Relaxed structures from a DFT study of Si on In's site in InGaAs2 (P-4m2)

They can include metastable forms and reference structures, such as a clean host or a free molecule. Learned potentials proposed many of the starting structures, and made any amorphous part.

A periodic cell (As128Ga64In63Si, charge +1), relaxed in HSE06:
256
Lattice="-16.6389 0 11.8529 16.6389 0 11.8529 0 16.6389 -11.8529" pbc="T T T"
As 0 14.716 -10.396
In -4.145 12.498 -5.952
In 4.144 12.497 -5.951
In -0.001 8.329 -5.933
In -0.001 12.491 -5.937
As -0.001 6.249 -4.335
As -4.152 10.414 -4.349
As -0.001 10.41 -4.342
As 4.151 10.414 -4.349
As -8.333 14.561 -4.325
As -4.163 14.559 -4.332
As -0.001 14.56 -4.331
As 4.162 14.559 -4.332
As 8.332 14.561 -4.324
Ga -2.082 6.26 -2.972
Ga 2.081 6.26 -2.972
Ga -6.234 10.407 -2.972
Ga -2.08 10.409 -2.971
Ga 2.078 10.409 -2.971
Ga 6.233 10.407 -2.972
Ga -10.413 14.558 -2.953
Ga -6.247 14.56 -2.962
Ga -2.083 14.562 -2.962
Ga 2.082 14.562 -2.962
Ga 6.247 14.56 -2.962
Ga 10.412 14.558 -2.953
As -2.081 8.329 -1.597
As 2.079 8.329 -1.597
As -6.237 12.481 -1.596
As -2.08 12.482 -1.596
As 2.078 12.482 -1.596
As 6.236 12.481 -1.596
Si 0 0 0
In 0 4.131 -0.032
In -4.173 4.173 0
In 4.172 4.173 0
In -8.32 8.32 0
In -4.163 8.326 -0.002
In -0.001 8.297 -0.003
In 4.161 8.326 -0.002
In 8.319 8.32 0
In -12.467 12.467 0
In -8.314 12.478 0.002
In -4.158 12.482 0
In -0.001 12.47 0
In 4.157 12.482 0
In 8.313 12.478 0.002
In 12.466 12.467 0
As 0 1.923 1.457
As -4.181 2.089 1.592
As 4.18 2.089 1.592
As -8.327 6.239 1.599
As -4.165 6.246 1.595
As -0.001 6.197 1.586
As 4.164 6.246 1.595
As 8.326 6.239 1.599
As -12.475 10.394 1.595
As -8.313 10.401 1.599
As -4.159 10.403 1.596
As -0.001 10.383 1.593
As 4.158 10.403 1.596
As 8.312 10.401 1.599
As 12.473 10.394 1.595
As -12.459 14.55 1.592
As -8.31 14.559 1.598
As -4.157 14.56 1.596
As 0 14.555 1.593
As 4.157 14.561 1.596
As 8.309 14.559 1.597
As 12.458 14.55 1.592
Ga -2.096 2.03 2.922
Ga 2.095 2.03 2.922
Ga -14.544 14.609 2.922
Ga 14.543 14.609 2.922
Ga -10.408 6.234 2.972
Ga -6.247 6.242 2.964
Ga -2.082 6.227 2.953
Ga 2.081 6.227 2.953
Ga 6.246 6.242 2.964
Ga 10.406 6.234 2.973
Ga -14.558 10.413 2.953
Ga -10.393 10.397 2.964
Ga -6.233 10.406 2.973
Ga -2.08 10.392 2.962
Ga 2.079 10.392 2.962
Ga 6.231 10.406 2.972
Ga 10.392 10.397 2.964
Ga 14.557 10.412 2.953
Ga -10.38 14.558 2.973
Ga -6.23 14.56 2.972
Ga -2.077 14.557 2.962
Ga 2.076 14.557 2.962
Ga 6.229 14.56 2.971
Ga 10.379 14.557 2.972
As -2.082 0 4.335
As 2.081 0 4.335
As -2.058 4.123 4.287
As 2.057 4.123 4.287
As -6.244 4.161 4.333
As 6.243 4.161 4.333
As -10.4 8.318 4.332
As -6.241 8.321 4.332
As -2.079 8.307 4.324
As 2.077 8.307 4.324
As 6.239 8.321 4.332
As 10.398 8.319 4.332
As -14.582 12.517 4.288
As -10.396 12.478 4.333
As -6.226 12.488 4.349
As -2.081 12.477 4.332
As 2.08 12.477 4.332
As 6.225 12.488 4.349
As 10.395 12.478 4.333
As 14.581 12.516 4.287
In -8.329 0 5.933
In -4.173 0 5.931
In 0 0 5.933
In 4.172 0 5.931
In 8.328 0 5.934
In -4.145 4.142 5.901
In -0.001 4.148 5.915
In 4.144 4.142 5.901
In -8.325 4.158 5.932
In 8.324 4.159 5.932
In -12.482 8.325 5.921
In -8.32 8.32 5.926
In -4.159 8.314 5.921
In -0.001 8.311 5.919
In 4.157 8.315 5.921
In 8.319 8.32 5.926
In 12.48 8.325 5.921
In -8.315 12.481 5.932
In 0 12.467 5.922
In 8.314 12.482 5.932
In -12.498 4.145 5.952
In 12.497 4.145 5.952
In -4.142 12.494 5.952
In 4.141 12.495 5.952
As -8.333 2.079 7.528
As -4.163 2.08 7.52
As 0 2.079 7.522
As 4.162 2.081 7.521
As 8.332 2.079 7.528
As -12.479 6.244 7.52
As -8.319 6.24 7.521
As -4.152 6.226 7.504
As -0.001 6.229 7.51
As 4.151 6.226 7.504
As 8.317 6.241 7.521
As 12.477 6.244 7.52
As -8.321 10.399 7.521
As -4.162 10.395 7.52
As -0.001 10.391 7.518
As 4.16 10.396 7.52
As 8.32 10.4 7.521
As 0 14.557 7.518
As -12.517 2.058 7.565
As 12.516 2.058 7.566
As -4.123 14.582 7.566
As 4.122 14.582 7.565
Ga -14.609 2.096 8.931
Ga -10.413 2.082 8.9
Ga -6.247 2.08 8.891
Ga -2.083 2.077 8.891
Ga 2.082 2.077 8.891
Ga 6.247 2.08 8.891
Ga 10.412 2.082 8.9
Ga 14.608 2.096 8.931
Ga -10.398 6.247 8.889
Ga -6.234 6.232 8.88
Ga -2.08 6.23 8.882
Ga 2.078 6.23 8.882
Ga 6.232 6.233 8.88
Ga 10.396 6.247 8.889
Ga -6.242 10.393 8.889
Ga -2.082 10.379 8.881
Ga 2.081 10.379 8.881
Ga 6.241 10.393 8.889
Ga -2.03 14.543 8.931
Ga 2.03 14.544 8.931
As -10.442 0 10.267
As -6.257 0 10.26
As -2.085 0 10.26
As 2.084 0 10.26
As 6.256 0 10.26
As 10.442 0 10.267
As -14.55 4.181 10.261
As -10.394 4.165 10.258
As -6.237 4.159 10.257
As -2.079 4.157 10.257
As 2.078 4.157 10.257
As 6.236 4.159 10.257
As 10.393 4.165 10.258
As 14.549 4.181 10.261
As -10.401 8.327 10.254
As -6.24 8.312 10.254
As -2.081 8.31 10.255
As 2.079 8.31 10.255
As 6.238 8.313 10.254
As 10.399 8.327 10.254
As -6.246 12.474 10.258
As -2.089 12.458 10.261
As 2.089 12.459 10.261
As 6.245 12.475 10.258
In -0.001 8.342 11.85
In 0 12.508 11.821
In -12.508 0 11.884
In -8.342 0 11.857
In -4.17 0 11.853
In 0 0 11.853
In 4.169 0 11.852
In 8.342 0 11.856
In 12.508 0 11.884
In -8.314 4.162 11.855
In -4.158 4.158 11.853
In -0.001 4.17 11.853
In 4.157 4.158 11.853
In 8.313 4.162 11.855
In -4.162 8.313 11.851
In 4.161 8.314 11.851
As -4.157 2.079 13.449
As 0 2.085 13.446
As 4.157 2.079 13.449
As -4.159 6.237 13.449
As 4.158 6.237 13.449
As -0.001 6.257 13.446
As -0.001 10.442 13.439
As -8.31 2.081 13.451
As 8.309 2.081 13.45
Ga -10.38 2.082 14.825
Ga -6.23 2.079 14.825
Ga -2.077 2.082 14.815
Ga 2.076 2.082 14.815
Ga 6.229 2.079 14.824
Ga 10.379 2.082 14.825
Ga -2.08 6.247 14.815
Ga 2.079 6.247 14.815
As -10.391 0 16.188
As -6.229 0 16.196
As -2.079 0 16.184
As 2.079 0 16.184
As 6.229 0 16.195
As 10.39 0 16.187
As -6.226 4.152 16.202
As -2.081 4.162 16.185
As 2.08 4.162 16.185
As 6.225 4.152 16.202
As -2.079 8.333 16.178
As 2.077 8.333 16.178
In -4.148 0 17.79
In 0 0 17.773
In 4.147 0 17.79
In 0 4.173 17.775
As 0 2.082 19.371
As -1.923 0 22.249
As 1.923 0 22.249

A periodic cell (As128Ga64In63Si, charge +1), relaxed in DD-r2SCAN (8% exact exchange):
256
Lattice="-16.578 0 11.8196 16.578 0 11.8196 0 16.578 -11.8196" pbc="T T T"
As -0.001 14.661 -10.364
In -0.001 8.298 -5.916
In -0.001 12.445 -5.92
In -4.13 12.451 -5.935
In 4.128 12.451 -5.935
As -0.001 6.225 -4.318
As -4.137 10.375 -4.333
As -0.001 10.371 -4.326
As 4.135 10.375 -4.333
As -8.303 14.507 -4.309
As -4.147 14.505 -4.316
As -0.001 14.507 -4.314
As 4.146 14.505 -4.316
As 8.301 14.507 -4.309
Ga -2.075 6.236 -2.964
Ga 2.074 6.236 -2.964
Ga -6.211 10.369 -2.964
Ga -2.072 10.371 -2.963
Ga 2.071 10.371 -2.963
Ga 6.21 10.369 -2.964
Ga -6.225 14.506 -2.954
Ga -2.075 14.509 -2.953
Ga 2.074 14.509 -2.953
Ga 6.224 14.506 -2.954
Ga -10.375 14.504 -2.945
Ga 10.374 14.504 -2.945
As -2.073 8.298 -1.596
As 2.072 8.298 -1.596
As -6.214 12.435 -1.595
As -2.072 12.436 -1.595
As 2.071 12.436 -1.595
As 6.213 12.435 -1.595
Si -0.001 0 0
In -0.001 4.117 -0.03
In -4.158 4.157 0
In 4.157 4.157 0
In -8.29 8.289 0
In -4.147 8.295 -0.002
In -0.001 8.266 -0.003
In 4.146 8.295 -0.002
In 8.288 8.289 0
In -12.421 12.421 0
In -8.283 12.431 0.002
In -4.143 12.435 0
In -0.001 12.423 0.001
In 4.142 12.435 0
In 8.282 12.431 0.002
In 12.42 12.421 0
As -0.001 1.917 1.456
As -4.166 2.081 1.591
As 4.165 2.081 1.591
As -8.297 6.216 1.599
As -4.15 6.222 1.595
As -0.001 6.174 1.586
As 4.149 6.222 1.595
As 8.296 6.216 1.599
As -0.001 10.344 1.593
As -12.429 10.356 1.594
As -8.282 10.362 1.598
As -4.144 10.364 1.596
As 4.143 10.364 1.596
As 8.281 10.362 1.599
As 12.428 10.356 1.595
As -12.413 14.497 1.591
As -8.28 14.505 1.597
As -4.143 14.507 1.595
As -0.001 14.501 1.592
As 4.141 14.507 1.595
As 8.279 14.505 1.597
As 12.412 14.497 1.591
Ga -2.088 2.023 2.914
Ga 2.087 2.023 2.914
Ga -2.074 6.204 2.945
Ga 2.073 6.204 2.945
Ga -14.505 10.374 2.945
Ga 14.504 10.374 2.945
Ga -14.491 14.555 2.914
Ga 14.49 14.555 2.914
Ga -10.369 6.21 2.964
Ga -6.224 6.219 2.956
Ga 6.223 6.219 2.956
Ga 10.368 6.21 2.964
Ga -10.355 10.359 2.956
Ga -6.21 10.368 2.964
Ga -2.072 10.354 2.954
Ga 2.071 10.354 2.954
Ga 6.209 10.367 2.964
Ga 10.354 10.359 2.956
Ga -10.342 14.504 2.964
Ga -6.208 14.507 2.963
Ga -2.07 14.503 2.953
Ga 2.069 14.503 2.953
Ga 6.206 14.507 2.963
Ga 10.341 14.504 2.964
As -2.075 0 4.319
As 2.073 0 4.319
As -6.221 4.146 4.318
As -2.05 4.107 4.272
As 2.049 4.107 4.272
As 6.22 4.146 4.318
As -10.361 8.287 4.316
As -6.218 8.29 4.316
As -2.071 8.276 4.309
As 2.07 8.276 4.309
As 6.217 8.29 4.316
As 10.36 8.287 4.316
As -10.358 12.432 4.318
As -6.204 12.442 4.333
As -2.073 12.431 4.316
As 2.072 12.431 4.316
As 6.202 12.442 4.333
As 10.357 12.432 4.318
As -14.529 12.471 4.272
As 14.528 12.471 4.272
In -8.298 0 5.917
In -4.158 0 5.915
In -0.001 0 5.916
In 4.156 0 5.915
In 8.297 0 5.917
In -12.452 4.129 5.935
In -8.295 4.143 5.915
In -4.13 4.126 5.885
In -0.001 4.133 5.9
In 4.129 4.126 5.885
In 8.293 4.143 5.915
In 12.451 4.129 5.935
In -12.436 8.294 5.905
In -8.29 8.289 5.91
In -4.143 8.284 5.905
In -0.001 8.28 5.903
In 4.142 8.284 5.905
In 8.288 8.289 5.91
In 12.435 8.294 5.905
In -8.285 12.435 5.915
In -4.127 12.449 5.935
In -0.001 12.421 5.905
In 4.126 12.449 5.935
In 8.283 12.435 5.915
As -12.472 2.049 7.548
As 12.47 2.049 7.548
As -8.303 2.071 7.511
As -4.148 2.073 7.504
As -0.001 2.071 7.505
As 4.146 2.072 7.504
As 8.301 2.071 7.511
As -12.433 6.221 7.502
As -8.288 6.217 7.504
As -4.137 6.203 7.487
As -0.001 6.207 7.493
As 4.135 6.203 7.487
As 8.287 6.217 7.504
As 12.431 6.221 7.502
As -8.291 10.361 7.504
As -4.146 10.357 7.502
As -0.001 10.353 7.501
As 4.145 10.357 7.502
As 8.29 10.361 7.504
As -4.108 14.528 7.548
As -0.001 14.504 7.501
As 4.106 14.528 7.548
Ga -14.556 2.088 8.906
Ga -10.375 2.074 8.875
Ga -6.225 2.072 8.866
Ga -2.075 2.069 8.867
Ga 2.074 2.069 8.867
Ga 6.224 2.072 8.866
Ga 10.374 2.074 8.875
Ga 14.554 2.088 8.906
Ga -10.36 6.223 8.864
Ga -6.211 6.209 8.856
Ga -2.072 6.207 8.857
Ga 2.071 6.207 8.857
Ga 6.21 6.209 8.856
Ga 10.358 6.223 8.864
Ga -2.075 10.341 8.856
Ga 2.074 10.341 8.856
Ga -6.22 10.354 8.864
Ga 6.218 10.354 8.864
Ga -2.024 14.49 8.906
Ga 2.022 14.49 8.906
As -10.404 0 10.234
As -6.235 0 10.227
As -2.078 0 10.228
As 2.076 0 10.228
As 6.233 0 10.227
As 10.403 0 10.234
As -10.356 4.149 10.226
As -6.215 4.143 10.224
As -2.072 4.142 10.225
As 2.071 4.142 10.225
As 6.213 4.143 10.224
As 10.355 4.149 10.226
As -14.497 4.165 10.229
As 14.496 4.165 10.229
As -10.363 8.296 10.222
As -6.217 8.282 10.221
As -2.073 8.279 10.223
As 2.072 8.279 10.223
As 6.215 8.282 10.222
As 10.362 8.296 10.222
As -6.223 12.428 10.226
As -2.082 12.412 10.229
As 2.081 12.412 10.229
As 6.222 12.428 10.225
In -8.312 0 11.823
In -4.155 0 11.819
In -0.001 0 11.82
In 4.154 0 11.819
In 8.311 0 11.823
In -8.283 4.146 11.822
In -4.143 4.142 11.82
In 4.142 4.142 11.82
In 8.282 4.146 11.822
In -0.001 4.155 11.82
In -4.147 8.283 11.818
In -0.001 8.312 11.816
In 4.146 8.283 11.818
In -0.001 12.461 11.789
In -12.461 0 11.85
In 12.46 0 11.85
As -8.28 2.073 13.416
As -4.143 2.071 13.415
As -0.001 2.077 13.411
As 4.141 2.071 13.415
As 8.279 2.073 13.417
As -4.144 6.214 13.415
As -0.001 6.234 13.412
As 4.143 6.214 13.415
As -0.001 10.404 13.406
Ga -10.342 2.074 14.784
Ga -6.208 2.071 14.783
Ga -2.07 2.075 14.773
Ga 2.069 2.075 14.773
Ga 6.206 2.071 14.783
Ga 10.341 2.074 14.784
Ga -2.072 6.224 14.774
Ga 2.071 6.224 14.774
As -10.353 0 16.138
As -6.207 0 16.146
As -2.072 0 16.134
As 2.071 0 16.134
As 6.206 0 16.146
As 10.352 0 16.139
As -2.073 4.147 16.136
As 2.072 4.147 16.136
As -2.071 8.302 16.129
As 2.07 8.302 16.129
As -6.203 4.136 16.153
As 6.202 4.136 16.153
In -4.133 0 17.74
In -0.001 0 17.723
In 4.132 0 17.74
In -0.001 4.157 17.725
As -0.001 2.074 19.321
As -1.918 0 22.184
As 1.916 0 22.184

A periodic cell (As128Ga64In63Si, charge +1), relaxed in r2SCAN:
256
Lattice="-16.6121 0 11.8449 16.6121 0 11.8449 0 16.6121 -11.8449" pbc="T T T"
As -0.001 14.691 -10.385
In -0.001 8.315 -5.929
In -4.138 12.477 -5.948
In -0.001 12.471 -5.933
In 4.137 12.477 -5.948
As -0.001 6.238 -4.327
As -4.145 10.397 -4.341
As -0.001 10.393 -4.334
As 4.144 10.397 -4.341
As -8.32 14.537 -4.317
As -4.156 14.535 -4.324
As -0.001 14.537 -4.322
As 4.155 14.535 -4.324
As 8.319 14.537 -4.317
Ga -2.079 6.25 -2.97
Ga 2.078 6.25 -2.97
Ga -6.224 10.39 -2.97
Ga -2.076 10.392 -2.969
Ga 2.075 10.392 -2.969
Ga 6.223 10.39 -2.97
Ga -10.397 14.534 -2.951
Ga -6.238 14.536 -2.96
Ga -2.08 14.539 -2.959
Ga 2.078 14.539 -2.959
Ga 6.237 14.536 -2.96
Ga 10.395 14.534 -2.951
As -2.078 8.316 -1.601
As 2.076 8.316 -1.601
As -6.227 12.46 -1.6
As -2.076 12.462 -1.599
As 2.075 12.462 -1.599
As 6.226 12.46 -1.6
Si -0.001 0 0
In -0.001 4.125 -0.031
In -4.166 4.166 0
In 4.165 4.166 0
In -8.307 8.306 0
In -4.156 8.312 -0.002
In -0.001 8.283 -0.003
In 4.154 8.312 -0.002
In 8.305 8.306 0
In -12.447 12.446 0
In -0.001 12.449 0.001
In 12.446 12.446 0
In -8.3 12.457 0.002
In -4.152 12.461 0
In 4.15 12.461 0
In 8.299 12.457 0.002
As -0.001 1.921 1.46
As -4.175 2.086 1.596
As 4.174 2.086 1.596
As -8.314 6.229 1.603
As -4.159 6.235 1.599
As -0.001 6.187 1.591
As 4.157 6.235 1.599
As 8.313 6.229 1.603
As -12.455 10.377 1.599
As -8.299 10.383 1.603
As -4.152 10.385 1.6
As -0.001 10.365 1.597
As 4.151 10.385 1.6
As 8.298 10.383 1.603
As 12.453 10.377 1.599
As -12.438 14.526 1.596
As -8.297 14.535 1.601
As -4.151 14.537 1.6
As -0.001 14.531 1.596
As 4.15 14.537 1.6
As 8.296 14.535 1.601
As 12.437 14.526 1.596
Ga -2.093 2.027 2.92
Ga 2.091 2.027 2.92
Ga -14.521 14.585 2.92
Ga 14.519 14.585 2.92
Ga -10.391 6.223 2.971
Ga -6.237 6.232 2.962
Ga -2.079 6.216 2.952
Ga 2.077 6.216 2.952
Ga 6.236 6.232 2.962
Ga 10.39 6.223 2.971
Ga -14.535 10.396 2.952
Ga -10.376 10.38 2.962
Ga -6.223 10.389 2.971
Ga -2.077 10.375 2.96
Ga 2.075 10.375 2.96
Ga 6.221 10.389 2.971
Ga 10.375 10.38 2.962
Ga 14.533 10.396 2.952
Ga -10.363 14.533 2.971
Ga -6.22 14.537 2.97
Ga -2.074 14.533 2.96
Ga 2.073 14.533 2.96
Ga 6.219 14.537 2.97
Ga 10.362 14.533 2.971
As -2.079 0 4.327
As 2.078 0 4.327
As -2.054 4.115 4.28
As 2.053 4.115 4.28
As -6.234 4.154 4.326
As 6.233 4.154 4.326
As -10.383 8.305 4.325
As -6.231 8.307 4.325
As -2.076 8.293 4.317
As 2.074 8.293 4.317
As 6.229 8.307 4.325
As 10.382 8.305 4.325
As -14.559 12.497 4.28
As -10.379 12.458 4.326
As -6.216 12.468 4.342
As -2.078 12.456 4.325
As 2.076 12.457 4.325
As 6.215 12.468 4.342
As 10.378 12.458 4.326
As 14.558 12.497 4.28
In -8.316 0 5.929
In -4.166 0 5.928
In -0.001 0 5.929
In 4.165 0 5.928
In 8.314 0 5.929
In -12.478 4.137 5.948
In -4.138 4.135 5.897
In -0.001 4.141 5.912
In 4.137 4.135 5.897
In 12.477 4.137 5.948
In -8.312 4.151 5.928
In 8.311 4.151 5.928
In -12.461 8.311 5.917
In -8.307 8.306 5.923
In -4.152 8.301 5.917
In -0.001 8.297 5.916
In 4.151 8.301 5.917
In 8.305 8.306 5.923
In 12.46 8.311 5.917
In -0.001 12.446 5.918
In -8.302 12.461 5.928
In -4.135 12.475 5.948
In 4.134 12.475 5.948
In 8.3 12.461 5.928
As -8.32 2.075 7.528
As -4.156 2.077 7.521
As -0.001 2.075 7.522
As 4.155 2.077 7.521
As 8.319 2.075 7.528
As -12.458 6.234 7.519
As -8.305 6.23 7.521
As -4.145 6.215 7.504
As -0.001 6.219 7.51
As 4.144 6.215 7.504
As 8.304 6.23 7.521
As 12.457 6.234 7.519
As -8.308 10.382 7.521
As -4.155 10.378 7.519
As -0.001 10.374 7.518
As 4.154 10.378 7.519
As 8.307 10.382 7.521
As -0.001 14.534 7.518
As -12.498 2.053 7.566
As 12.496 2.053 7.566
As -4.116 14.559 7.566
As 4.114 14.559 7.566
Ga -14.586 2.092 8.925
Ga -10.397 2.078 8.894
Ga -6.238 2.076 8.885
Ga -2.08 2.073 8.886
Ga 2.078 2.073 8.886
Ga 6.237 2.076 8.885
Ga 10.395 2.078 8.894
Ga 14.585 2.092 8.925
Ga -10.381 6.236 8.883
Ga -6.224 6.222 8.874
Ga -2.076 6.22 8.876
Ga 2.075 6.22 8.876
Ga 6.223 6.222 8.874
Ga 10.38 6.236 8.883
Ga -6.232 10.376 8.883
Ga -2.079 10.362 8.875
Ga 2.078 10.362 8.875
Ga 6.231 10.376 8.883
Ga -2.027 14.52 8.925
Ga 2.026 14.52 8.925
As -6.248 0 10.248
As -2.082 0 10.249
As 2.081 0 10.249
As 6.246 0 10.248
As -14.527 4.174 10.25
As -10.378 4.158 10.246
As -6.227 4.152 10.245
As -2.076 4.15 10.246
As 2.075 4.15 10.246
As 6.226 4.152 10.245
As 10.376 4.158 10.246
As 14.526 4.174 10.25
As -10.384 8.313 10.242
As -6.229 8.299 10.242
As -2.078 8.296 10.244
As 2.076 8.296 10.244
As 6.228 8.299 10.242
As 10.383 8.313 10.242
As -2.086 12.438 10.25
As 2.085 12.438 10.25
As -6.236 12.454 10.246
As 6.235 12.454 10.246
As -10.426 0 10.255
As 10.425 0 10.255
In -8.33 0 11.849
In -4.164 0 11.845
In -0.001 0 11.845
In 4.163 0 11.845
In 8.328 0 11.849
In -8.3 4.155 11.847
In -4.152 4.151 11.845
In -0.001 4.163 11.845
In 4.15 4.151 11.845
In 8.299 4.155 11.847
In -4.156 8.3 11.843
In -0.001 8.329 11.842
In 4.154 8.3 11.843
In -0.001 12.487 11.814
In -12.488 0 11.876
In 12.486 0 11.876
As -8.297 2.077 13.446
As -4.151 2.075 13.445
As -0.001 2.081 13.441
As 4.15 2.075 13.445
As 8.296 2.077 13.446
As -4.152 6.227 13.445
As -0.001 6.247 13.442
As 4.151 6.227 13.445
As -0.001 10.425 13.436
Ga -10.363 2.078 14.815
Ga -6.22 2.075 14.814
Ga -2.074 2.079 14.805
Ga 2.073 2.079 14.805
Ga 6.219 2.075 14.814
Ga 10.362 2.078 14.815
Ga -2.077 6.237 14.805
Ga 2.075 6.237 14.805
As -10.374 0 16.172
As -6.22 0 16.18
As -2.076 0 16.168
As 2.075 0 16.168
As 6.219 0 16.18
As 10.373 0 16.172
As -6.216 4.144 16.187
As 6.215 4.144 16.187
As -2.078 4.155 16.169
As 2.076 4.155 16.169
As -2.075 8.319 16.162
As 2.074 8.319 16.162
In -4.142 0 17.778
In -0.001 0 17.761
In 4.14 0 17.778
In -0.001 4.166 17.763
As -0.001 2.078 19.363
As -1.921 0 22.231
As 1.92 0 22.231
